Relaxed structures from a DFT study of these cases:
- an O vacancy with 2 N in place of 2 O beside it near the interface of amorphous Al2O3 on amorphous InGaZnO4
- an O vacancy near the interface of amorphous Al2O3 on amorphous InGaZnO4

They can include metastable forms and reference structures, such as a clean host or a free molecule. Learned potentials proposed many of the starting structures, and made any amorphous part.

A periodic cell (Al52Ga20In20N2O155Zn20, charge +2), relaxed in r2SCAN:
269
Lattice="11 0 0 0 11 0 0 0 25.6374" pbc="T T T"
O 7.566 9.449 0.235
O 0.271 9.89 0.248
Ga 8.277 3.761 0.348
In 2.562 3.922 0.515
O 5.643 7.134 0.598
Zn 3.567 0.519 0.734
Zn 7.012 0.233 0.774
Ga 5.671 5.266 1.101
O 8.946 5.344 1.086
In 3.544 7.483 1.123
In 9.405 9.071 1.079
O 5.865 3.203 1.19
In 10.938 6.119 1.185
O 1.369 7.7 1.156
O 3.82 5.352 1.34
O 9.087 2.672 1.61
Zn 10.989 2.885 1.64
O 3.332 9.779 1.611
O 0.386 0.965 1.736
O 3.08 2.19 1.662
Zn 1.456 9.635 1.865
O 0.93 4.466 2.171
O 5.798 0.28 2.378
O 8.743 10.634 2.416
O 9.627 7.536 2.549
Ga 5.776 2.112 2.604
O 6.383 5.561 2.862
Zn 8.426 5.829 2.959
Ga 10.326 0.307 3.076
O 4.287 7.684 3.109
Ga 2.824 2.035 3.463
Zn 8.845 2.895 3.52
O 0.358 9.735 3.489
In 4.243 9.873 3.519
O 1.042 6.72 3.712
O 7.157 2.1 3.825
O 4.576 2.696 3.909
Zn 4.968 4.71 3.977
Ga 1.324 4.88 3.98
Ga 10.72 7.979 3.985
In 7.339 10.933 4.144
O 2.875 0.364 4.161
O 9.355 4.577 4.246
Zn 2.862 7.122 4.315
In 6.02 7.332 4.312
O 1.59 3.018 4.353
O 10.085 1.482 4.464
O 5.998 9.395 4.492
O 3.189 5.191 4.578
O 7.918 6.916 5.006
Zn 1.56 10.204 5.04
O 2.926 8.852 5.135
O 8.757 10.076 5.446
Ga 5.697 2.461 5.522
O 6.163 4.266 5.525
Zn 0.124 2.978 5.673
O 10.647 8.158 5.781
O 6.556 0.92 5.942
O 0.842 4.941 5.917
In 8.291 5.013 5.96
O 5.014 6.856 6.126
In 9.743 0.576 6.446
In 2.782 4.115 6.426
O 4.126 2.393 6.608
In 8.648 8.27 6.589
Zn 0.275 6.57 6.75
O 0.795 10.793 6.729
In 3.864 8.343 6.947
O 9.715 2.658 7.007
Zn 2.721 0.979 7.105
O 1.49 2.566 7.187
Zn 5.652 5.426 7.34
O 4.103 10.452 7.312
O 9.389 6.343 7.39
O 1.726 7.728 7.621
In 6.32 10.873 7.679
O 7.42 4.461 7.777
O 7.024 8.87 7.797
Ga 0.796 9.34 7.894
O 8.423 0.452 8.111
O 4.001 4.576 8.07
In 8.08 2.587 8.479
O 6.068 1.933 8.631
Ga 4.4 2.759 8.561
O 10.1 9.085 8.626
In 0.249 3.093 8.801
Zn 8.495 5.566 9.012
O 3.3 1.234 9.145
O 4.177 8.386 9.061
O 5.952 6.172 9.219
Ga 3.842 10.284 9.221
O 1.923 9.824 9.352
O 9.426 3.853 9.612
Zn 2.237 7.652 9.574
In 6.3 8.202 9.645
O 10.909 1.211 9.65
O 5.657 10.476 9.814
In 9.342 10.933 9.936
O 1.711 3.934 10.005
Ga 9.99 7.93 10.135
Zn 1.616 0.565 10.152
Ga 4.686 5.338 10.241
O 8.323 7.104 10.229
O 4.561 3.471 10.381
O 0.499 6.971 10.412
Zn 6.099 1.348 10.546
O 8.055 1.516 10.57
O 3.208 6.447 10.735
Ga 2.905 3.029 11.173
O 9.799 9.42 11.289
In 9.224 2.871 11.614
In 1.263 5.379 11.597
O 2.191 1.44 11.739
O 3.379 9.433 11.835
O 5.463 5.991 11.947
Zn 7.545 6.285 11.946
Ga 4.23 7.58 11.916
O 5.881 8.577 11.861
O 5.213 1.367 12.238
O 10.967 3.73 12.19
Zn 4.982 10.454 12.334
O 8.193 4.548 12.388
O 2.845 4.245 12.535
O 10.129 1.193 12.813
Ga 0.96 1.342 13.08
Ga 9.812 8.954 13.069
O 8.307 7.797 13.163
Zn 4.356 5.012 13.321
Ga 2.264 9.143 13.297
O 3.244 7.351 13.437
O 0.546 8.272 13.442
Ga 6.695 8.553 13.615
Ga 5.929 2.168 13.691
O 0.648 5.587 13.719
O 7.779 2.276 13.844
Al 0.007 4.002 13.929
O 1.467 10.777 13.911
Al 7.856 4.102 14.048
O 6.332 10.327 13.953
O 5.897 4.002 14.096
O 0.978 2.619 14.402
O 9.518 9.965 14.565
Al 0.675 6.987 14.686
In 9.314 1.085 14.771
O 9.517 3.899 14.964
O 7.55 5.611 14.966
O 5.671 7.789 14.986
O 3.073 9.237 15.077
Al 3.719 7.53 15.219
O 5.293 1.478 15.318
O 4.178 5.712 15.304
Al 5.881 5.372 15.645
O 10.204 7.236 15.63
Al 1.908 10.44 15.623
Al 6.22 10.993 15.58
O 2.034 6.785 15.758
O 3.083 3.402 15.881
Al 8.593 6.548 16.036
Al 9.825 8.976 15.994
Al 1.434 2.524 16.139
Al 2.56 5.085 16.101
O 7.833 0.409 16.199
O 2.258 0.981 16.312
O 8.149 8.312 16.319
Al 4.573 2.678 16.436
O 0.465 9.635 16.431
O 10.546 1.856 16.516
O 0.75 4.263 16.51
Al 6.377 8.214 16.672
O 5.55 9.839 16.727
Al 9.917 3.558 16.756
O 5.766 3.963 16.775
O 6.486 6.448 17.059
O 4.097 7.724 17.233
O 8.121 2.861 17.459
N 8.783 5.33 17.499
O 2.763 10.164 17.727
Al 7.953 1.134 17.798
Al 4.249 9.364 17.803
O 4.348 1.817 17.94
Al 7.1 4.233 17.896
O 2.727 5.228 17.889
O 1.604 2.487 18.131
Al 1.073 9.542 18.119
Al 2.669 1.004 18.174
Al 3.032 6.861 18.34
Al 1.292 4.267 18.49
O 10.379 3.421 18.578
O 8.892 6.525 18.562
O 1.639 7.91 18.647
O 6.633 8.403 18.619
O 6.546 0.458 18.657
Al 10.932 1.706 18.688
O 10.32 8.938 18.688
O 9.358 0.69 18.769
Al 7.064 6.705 18.756
O 0.883 0.138 18.896
O 0.237 5.691 18.959
Al 9.656 4.899 19.22
Al 0.032 7.389 19.26
Al 5.151 1.384 19.493
N 6.751 5.089 19.474
O 4.532 9.324 19.631
Al 6.412 9.903 19.683
Al 9.513 10.183 19.692
O 3.37 0.879 19.93
O 3.862 6.613 19.959
O 1.98 4.192 20.284
O 0.448 1.882 20.501
O 6.079 2.566 20.508
O 7.989 9.93 20.472
Al 0.929 0.171 20.794
Al 4.734 7.913 20.807
O 5.585 0.15 20.876
Al 6.101 4.303 20.928
O 9.664 4.757 20.946
O 2.037 9.742 20.867
Al 3.043 5.403 21.024
O 0.031 7.444 21.009
Al 3.733 10.485 20.995
O 10.396 10.359 21.156
Al 1.343 3.005 21.444
O 6.287 8.375 21.424
O 4.412 4.439 21.65
Al 0.057 5.765 21.834
Al 1.619 8.194 21.822
Al 6.635 1.472 21.892
O 1.876 6.302 22.006
O 3.569 8.317 22.056
Al 7.556 9.428 22.125
O 8.264 2.27 22.298
Al 8.831 4.189 22.437
O 7.133 4.792 22.359
O 2.661 2.426 22.534
O 0.986 0.403 22.6
O 0.463 4.023 22.582
O 3.861 10.942 22.793
Al 10.56 10.207 22.941
Al 4.141 3.264 22.971
O 9.038 9.006 23.013
O 6.933 10.929 22.97
O 5.61 2.287 23.142
O 9.779 5.912 23.103
O 0.728 8.805 23.302
Al 2.446 0.829 23.363
O 4.958 6.373 23.483
Al 6.517 5.732 23.742
Al 4.116 7.854 23.673
Al 9.249 7.412 23.816
Al 5.328 10.782 23.804
Al 8.767 1.75 23.932
O 9.989 0.499 24.234
O 9.335 3.543 24.195
O 7.535 7.131 24.198
O 5.339 9.061 24.244
Al 0.126 3.937 24.308
O 4.075 3.419 24.715
O 2.796 7.987 24.78
O 2.16 0.507 25.021
Al 5.729 2.586 25.061
O 6.675 4.583 25.111
Al 1.024 8.361 25.053
O 7.519 1.929 25.192
O 1.006 5.151 25.197
Al 6.547 8.204 25.23
O 5.221 0.763 25.281
O 0.594 2.564 25.312
O 10.248 7.634 25.258
Al 0.448 0.726 25.532

A periodic cell (Al52Ga20In20N2O155Zn20, charge +3, net moment 1 μB), relaxed in r2SCAN:
269
Lattice="11 0 0 0 11 0 0 0 25.6374" pbc="T T T"
O 7.631 9.446 0.173
Ga 8.344 3.793 0.342
O 0.27 9.855 0.289
In 2.636 3.917 0.475
O 5.709 7.147 0.575
Zn 3.577 0.483 0.733
Zn 7.116 0.199 0.853
In 9.435 9.018 1.026
Ga 5.718 5.265 1.115
O 9.044 5.361 1.077
In 0.018 6.099 1.093
In 3.608 7.494 1.085
O 1.417 7.68 1.103
O 5.874 3.157 1.204
O 3.866 5.363 1.314
O 3.084 2.17 1.631
O 9.139 2.69 1.591
Zn 0.046 2.884 1.606
O 3.346 9.746 1.61
O 0.4 0.964 1.727
Zn 1.475 9.587 1.885
O 1.008 4.463 2.105
O 5.817 0.239 2.405
O 8.734 10.626 2.369
O 9.656 7.537 2.512
Ga 5.794 2.077 2.615
O 6.429 5.548 2.863
Zn 8.485 5.831 2.944
Ga 10.317 0.298 3.044
O 4.327 7.67 3.09
Ga 2.824 2.028 3.436
Zn 8.861 2.889 3.498
O 0.352 9.73 3.476
In 4.265 9.861 3.52
O 1.054 6.713 3.669
O 7.187 2.076 3.815
O 4.58 2.68 3.899
Ga 1.351 4.875 3.934
Zn 4.99 4.696 3.958
Ga 10.731 7.968 3.966
O 2.884 0.357 4.134
O 9.376 4.562 4.245
In 7.341 10.917 4.151
O 1.584 3.014 4.321
Zn 2.877 7.112 4.266
In 6.04 7.318 4.312
O 10.094 1.47 4.442
O 6.001 9.379 4.535
O 3.207 5.181 4.551
O 7.94 6.904 4.996
Zn 1.567 10.206 5.011
O 2.922 8.838 5.099
O 8.767 10.071 5.437
Ga 5.667 2.454 5.526
O 6.158 4.25 5.522
Zn 0.112 3.012 5.647
O 10.648 8.145 5.764
O 6.536 0.922 5.937
O 0.855 4.949 5.877
In 8.29 4.997 5.95
O 5.02 6.837 6.121
In 9.748 0.59 6.417
In 2.78 4.127 6.41
O 4.095 2.395 6.606
In 8.651 8.261 6.579
Zn 0.267 6.556 6.732
O 0.806 10.8 6.706
In 3.854 8.327 6.912
O 9.697 2.682 6.99
Zn 2.683 0.982 7.083
O 1.47 2.603 7.198
Zn 5.639 5.414 7.34
O 4.09 10.436 7.281
O 9.387 6.325 7.392
O 1.722 7.719 7.589
In 6.302 10.848 7.651
O 7.402 4.459 7.771
O 7.03 8.856 7.795
Ga 0.786 9.328 7.851
O 8.402 0.459 8.062
O 3.978 4.568 8.09
In 8.032 2.573 8.447
Ga 4.36 2.741 8.57
O 10.089 9.085 8.597
O 6.026 1.922 8.651
In 0.188 3.091 8.784
Zn 8.458 5.568 9.012
O 4.159 8.362 9.037
O 3.265 1.212 9.11
O 5.941 6.157 9.235
Ga 3.823 10.266 9.179
O 1.91 9.807 9.323
Zn 2.233 7.672 9.544
O 10.889 1.189 9.593
O 9.37 3.831 9.632
In 6.278 8.198 9.639
O 5.636 10.435 9.781
In 9.323 10.911 9.872
Zn 1.591 0.555 10.102
O 1.545 3.93 10.132
Ga 9.97 7.937 10.117
Ga 4.659 5.319 10.227
O 8.304 7.112 10.228
O 4.455 3.462 10.404
O 0.487 6.988 10.371
Zn 6.057 1.271 10.55
O 8.009 1.453 10.533
O 3.175 6.434 10.722
Ga 2.821 3.022 11.215
O 9.772 9.43 11.269
In 9.053 2.867 11.587
In 1.314 5.484 11.594
O 2.195 1.377 11.714
Ga 4.21 7.56 11.922
O 5.845 8.562 11.908
O 3.332 9.38 11.858
O 5.407 5.96 11.956
Zn 7.509 6.324 11.962
O 5.151 1.306 12.236
O 8.149 4.572 12.349
O 10.879 3.32 12.4
Zn 4.917 10.407 12.394
O 2.732 4.218 12.606
O 10.132 1.17 12.767
Ga 9.746 8.961 13.049
Ga 0.987 1.23 13.056
O 8.242 7.823 13.172
Zn 4.296 4.976 13.318
Ga 2.211 9.05 13.309
O 3.186 7.285 13.419
O 0.468 8.206 13.389
O 0.363 5.506 13.501
Ga 5.867 2.096 13.696
O 7.72 2.222 13.651
Ga 6.627 8.53 13.698
O 1.421 10.667 13.911
Al 7.812 4.049 13.991
O 5.844 3.948 14.101
O 6.263 10.296 14.051
Al 0.059 3.889 14.152
O 0.952 2.378 14.444
O 9.482 10.022 14.536
Al 0.53 6.866 14.576
In 9.284 1.193 14.783
O 9.407 3.65 14.918
O 7.542 5.55 14.898
O 5.617 7.704 15.053
O 3.016 9.158 15.12
Al 3.631 7.443 15.227
O 4.091 5.647 15.31
O 5.266 1.463 15.357
O 10.097 7.19 15.543
Al 5.826 5.332 15.562
O 1.912 6.693 15.626
Al 1.829 10.359 15.642
Al 6.203 10.98 15.677
O 3.035 3.365 15.925
Al 9.772 8.941 15.918
O 0.643 4.261 15.991
Al 2.414 5.026 16.095
Al 8.48 6.512 16.057
O 7.806 0.585 16.218
Al 1.422 2.466 16.161
O 8.115 8.31 16.315
O 2.187 0.889 16.358
Al 4.552 2.686 16.469
O 0.379 9.578 16.451
O 10.504 1.93 16.654
Al 9.9 3.699 16.749
O 5.691 3.997 16.825
Al 6.393 8.084 16.792
O 5.543 9.762 16.807
O 6.571 6.298 16.98
O 3.947 7.612 17.271
N 8.967 5.298 17.445
O 8.067 3.147 17.545
Al 7.937 1.39 17.8
Al 7.034 4.676 17.812
Al 4.153 9.273 17.757
O 2.67 10.069 17.805
O 4.28 1.789 17.942
O 2.34 5.233 17.911
O 1.621 2.537 18.093
Al 2.608 0.962 18.19
Al 0.945 9.499 18.166
Al 2.824 6.827 18.396
O 10.546 3.632 18.542
O 6.535 0.609 18.575
Al 10.901 1.795 18.6
O 6.705 8.394 18.612
O 1.379 7.797 18.695
O 9.292 0.885 18.821
O 10.261 9.068 18.814
O 0.838 0.188 18.86
Al 1.301 4.159 18.904
Al 9.534 4.978 19.304
Al 6.408 10.041 19.45
Al 5.11 1.454 19.487
N 6.666 5.397 19.553
O 9.074 6.811 19.566
Al 10.767 7.481 19.573
O 4.582 9.305 19.574
Al 7.377 7.159 19.693
Al 9.472 10.366 19.704
O 0.192 5.568 19.882
O 3.835 6.575 19.925
O 3.333 0.905 19.961
O 0.5 1.996 20.408
O 2.24 4.071 20.436
O 7.923 9.934 20.392
O 6.121 2.567 20.505
O 8.65 4.204 20.59
Al 0.95 0.261 20.736
Al 4.788 7.875 20.683
O 5.584 0.136 20.787
O 2.062 9.808 20.87
Al 6.328 4.269 20.984
Al 3.763 10.491 20.988
Al 3.213 5.377 21.128
O 6.53 7.955 21.203
O 10.365 10.538 21.16
O 0.182 7.681 21.258
Al 1.409 2.926 21.539
O 4.59 4.422 21.694
Al 0.3 5.878 21.744
Al 6.68 1.406 21.865
Al 1.739 8.321 21.885
O 3.738 8.393 21.992
Al 7.6 9.36 22.043
O 2.05 6.338 22.062
O 8.281 2.148 22.347
O 0.353 4.028 22.447
Al 8.821 4.109 22.357
O 1.014 0.603 22.524
O 7.125 4.702 22.528
O 2.718 2.49 22.672
O 9.727 5.886 22.697
O 3.881 10.947 22.784
O 9.097 8.973 22.896
Al 10.599 10.281 22.908
O 6.913 10.802 22.867
Al 4.272 3.241 22.99
O 5.64 2.127 23.159
O 0.882 9.038 23.339
Al 2.479 0.834 23.378
O 4.991 6.37 23.504
Al 9.307 7.347 23.639
Al 4.175 7.859 23.645
Al 6.538 5.72 23.819
Al 5.359 10.792 23.79
Al 8.809 1.736 23.974
O 7.606 7.122 24.144
O 10.03 0.471 24.242
O 9.365 3.549 24.174
Al 0.166 3.869 24.233
O 5.408 9.048 24.184
O 4.21 3.424 24.729
O 2.843 7.998 24.73
O 2.167 0.429 25.013
Al 1.075 8.398 25.023
Al 5.768 2.484 25.117
O 1.063 5.09 25.091
O 10.348 7.566 25.072
O 7.555 1.887 25.218
O 6.762 4.634 25.217
Al 6.614 8.2 25.183
O 5.249 0.695 25.314
O 0.621 2.515 25.256
Al 0.47 0.69 25.541

A periodic cell (Al52Ga20In20N2O155Zn20, charge +3, net moment 1 μB), relaxed in r2SCAN:
269
Lattice="11 0 0 0 11 0 0 0 25.6374" pbc="T T T"
Ga 8.214 3.725 0.195
O 7.557 9.458 0.203
O 0.233 9.862 0.225
In 2.552 3.959 0.557
Zn 3.478 0.536 0.711
O 5.687 7.182 0.665
Zn 6.863 0.15 0.763
In 9.387 9.05 1.035
Ga 5.661 5.302 1.127
In 3.572 7.534 1.088
O 1.386 7.702 1.123
O 5.798 3.197 1.196
O 8.991 5.193 1.186
In 10.998 6.12 1.207
O 3.814 5.401 1.341
Zn 0.095 2.838 1.634
O 3.305 9.8 1.614
O 0.246 0.927 1.693
O 2.972 2.179 1.687
O 9.142 2.987 1.653
Zn 1.429 9.617 1.832
O 0.946 4.449 2.197
O 5.748 0.263 2.395
O 8.728 10.576 2.427
O 9.629 7.488 2.51
Ga 5.801 2.102 2.608
O 6.386 5.544 2.884
Ga 10.302 0.237 3.105
Zn 8.418 5.838 3.068
O 4.285 7.696 3.099
Ga 2.833 2.023 3.502
O 0.365 9.697 3.484
In 4.224 9.871 3.525
Zn 8.897 2.881 3.618
O 7.238 2.033 3.735
O 1.032 6.688 3.672
O 4.599 2.669 3.919
Zn 4.981 4.694 4.01
Ga 1.328 4.859 4.011
Ga 10.717 7.946 3.965
In 7.331 10.899 4.132
O 2.866 0.355 4.202
O 9.387 4.572 4.296
Zn 2.855 7.102 4.269
In 6.004 7.327 4.315
O 1.598 3.003 4.401
O 10.113 1.455 4.463
O 5.976 9.386 4.523
O 3.195 5.177 4.592
O 7.915 6.871 4.982
O 2.908 8.817 5.126
Zn 1.55 10.172 5.053
O 8.761 10.062 5.437
O 6.183 4.219 5.538
Ga 5.651 2.441 5.569
Zn 0.15 2.971 5.735
O 10.631 8.117 5.759
O 6.558 0.922 5.916
O 0.855 4.944 5.939
In 8.305 4.975 6.009
O 5.02 6.817 6.127
In 9.736 0.565 6.45
In 2.78 4.125 6.467
O 4.093 2.382 6.631
In 8.647 8.239 6.565
O 0.793 10.778 6.743
Zn 0.268 6.564 6.78
In 3.856 8.313 6.928
O 9.694 2.656 7.005
Zn 2.705 0.956 7.122
O 1.487 2.581 7.262
O 4.11 10.419 7.303
Zn 5.663 5.409 7.358
O 9.38 6.318 7.41
O 1.718 7.719 7.62
In 6.326 10.825 7.63
O 7.415 4.43 7.813
O 7.026 8.822 7.752
Ga 0.798 9.33 7.922
O 8.416 0.424 8.102
O 4.013 4.553 8.11
In 8.066 2.548 8.508
O 6.055 1.882 8.633
Ga 4.395 2.724 8.595
O 10.109 9.08 8.67
In 0.208 3.083 8.854
O 4.184 8.334 9.037
O 3.322 1.183 9.138
Zn 8.498 5.532 9.057
O 5.976 6.15 9.229
Ga 3.862 10.232 9.219
O 1.943 9.802 9.358
O 10.905 1.177 9.649
Zn 2.269 7.652 9.575
In 6.32 8.18 9.624
O 9.384 3.79 9.676
O 5.703 10.373 9.765
In 9.351 10.879 9.928
Zn 1.631 0.56 10.114
O 1.635 3.916 10.117
Ga 4.704 5.312 10.242
O 8.333 7.106 10.242
Ga 10.002 7.938 10.203
O 4.536 3.449 10.41
O 0.522 6.982 10.389
Zn 6.095 1.217 10.516
O 8.04 1.43 10.568
O 3.231 6.428 10.745
Ga 2.899 3.033 11.232
O 9.785 9.416 11.355
In 1.323 5.468 11.612
O 2.185 1.427 11.707
In 9.153 2.716 11.722
O 3.439 9.38 11.79
O 5.496 5.968 11.938
Ga 4.287 7.545 11.937
Zn 7.56 6.348 11.966
O 5.95 8.528 11.983
O 5.235 1.226 12.203
O 10.811 3.846 12.24
O 8.314 4.611 12.362
Zn 5.048 10.343 12.417
O 2.83 4.259 12.583
O 10.161 1.093 12.812
Ga 0.987 1.219 13.059
O 8.374 7.792 13.235
Ga 9.833 9.025 13.176
Zn 4.412 4.939 13.341
Ga 2.335 9.117 13.273
O 0.578 8.323 13.426
O 3.292 7.351 13.455
Ga 5.987 2.088 13.596
O 0.629 5.671 13.623
O 7.857 2.24 13.697
O 5.992 3.914 13.784
Ga 6.775 8.5 13.761
O 1.584 10.734 13.898
Al 7.847 4.117 14.015
Al 0.132 4.055 14.054
O 6.375 10.254 14.076
O 1.037 2.555 14.277
Al 0.702 7.038 14.655
O 9.499 9.97 14.732
In 9.332 1.11 14.835
O 9.515 3.845 14.819
O 7.536 5.644 14.965
O 3.218 9.252 15.043
O 5.304 1.493 15.245
O 5.792 7.626 15.198
O 4.185 5.728 15.281
Al 3.703 7.536 15.278
Al 2.04 10.425 15.619
Al 6.223 0.032 15.658
Al 5.89 5.737 15.714
O 2.047 6.81 15.733
O 10.289 7.253 15.661
O 3.143 3.431 15.777
Al 1.535 2.539 16.019
O 0.777 4.314 16.002
Al 2.559 5.089 16.041
Al 8.739 6.457 16.05
O 2.322 1.001 16.248
Al 9.899 8.965 16.198
O 7.762 0.678 16.287
Al 4.649 2.754 16.343
O 0.587 9.638 16.35
O 8.219 8.196 16.391
O 10.541 1.96 16.476
O 5.865 4.06 16.47
Al 10.115 3.758 16.601
O 5.578 9.796 16.732
Al 6.518 8.243 16.849
N 8.94 5.046 17.235
O 4.034 7.69 17.285
Al 7.277 4.342 17.447
O 6.604 6.309 17.411
O 2.821 10.188 17.674
O 2.604 5.208 17.822
Al 4.282 9.336 17.848
O 4.381 1.964 17.882
Al 7.803 1.249 17.982
O 1.651 2.562 18
Al 1.095 9.587 18.048
Al 2.724 1.063 18.097
O 7.546 2.913 18.301
Al 2.812 6.874 18.319
O 10.186 9.06 18.423
O 10.523 3.517 18.463
Al 10.931 1.758 18.565
O 1.456 7.966 18.596
O 6.745 8.567 18.639
O 6.418 0.425 18.7
O 9.346 0.784 18.711
Al 1.306 4.256 18.664
O 0.899 0.182 18.794
Al 9.65 5.024 19.045
O 0.281 5.757 18.963
Al 7.267 6.952 19.047
Al 10.752 7.449 19.234
O 8.967 6.765 19.279
Al 5.146 1.532 19.463
Al 9.475 10.263 19.594
O 4.566 9.31 19.66
O 3.399 0.897 19.841
Al 6.37 9.959 19.816
O 3.559 6.627 19.932
N 6.065 6.182 20.256
O 0.456 1.886 20.4
O 1.946 4.158 20.361
O 8.001 10.131 20.5
O 5.915 2.824 20.552
Al 0.947 0.175 20.69
O 9.623 4.69 20.818
Al 4.857 7.71 20.756
O 5.569 0.337 20.935
O 2.082 9.77 20.852
Al 3.763 10.493 20.933
O 0.037 7.534 20.972
O 10.443 10.303 21.025
Al 5.888 4.521 21.113
Al 2.894 5.461 21.093
O 6.246 8.678 21.443
Al 1.251 2.956 21.483
Al 10.947 5.807 21.711
O 4.237 4.549 21.83
Al 1.623 8.18 21.762
Al 6.553 1.63 21.87
O 3.588 8.161 21.992
O 1.716 6.273 22.09
Al 7.591 9.593 22.14
O 8.216 2.314 22.256
Al 8.853 4.163 22.348
O 7.133 4.808 22.383
O 0.935 0.438 22.516
O 2.595 2.407 22.57
O 0.294 3.947 22.569
Al 10.571 10.203 22.836
O 3.836 10.905 22.768
O 6.979 0.078 23.043
Al 4.031 3.28 23.04
O 9.701 5.928 22.997
O 9.05 9.049 22.985
O 5.55 2.361 23.188
Al 2.4 0.771 23.32
O 0.74 8.833 23.267
O 5.035 6.436 23.599
Al 4.122 7.886 23.631
Al 6.578 5.763 23.776
Al 9.27 7.436 23.752
Al 5.318 10.807 23.764
Al 8.645 1.659 23.864
O 9.944 0.481 24.166
O 9.264 3.536 24.192
O 7.587 7.149 24.236
O 5.341 9.098 24.233
Al 0.069 3.888 24.304
O 4.009 3.406 24.78
O 2.809 8.021 24.758
O 2.092 0.468 24.982
Al 1.026 8.36 25.004
Al 5.648 2.565 25.092
O 7.492 1.946 25.229
O 6.669 4.638 25.162
O 0.96 5.093 25.211
O 10.255 7.583 25.227
Al 6.532 8.208 25.201
O 5.169 0.755 25.277
O 0.515 2.517 25.307
Al 0.369 0.692 25.474
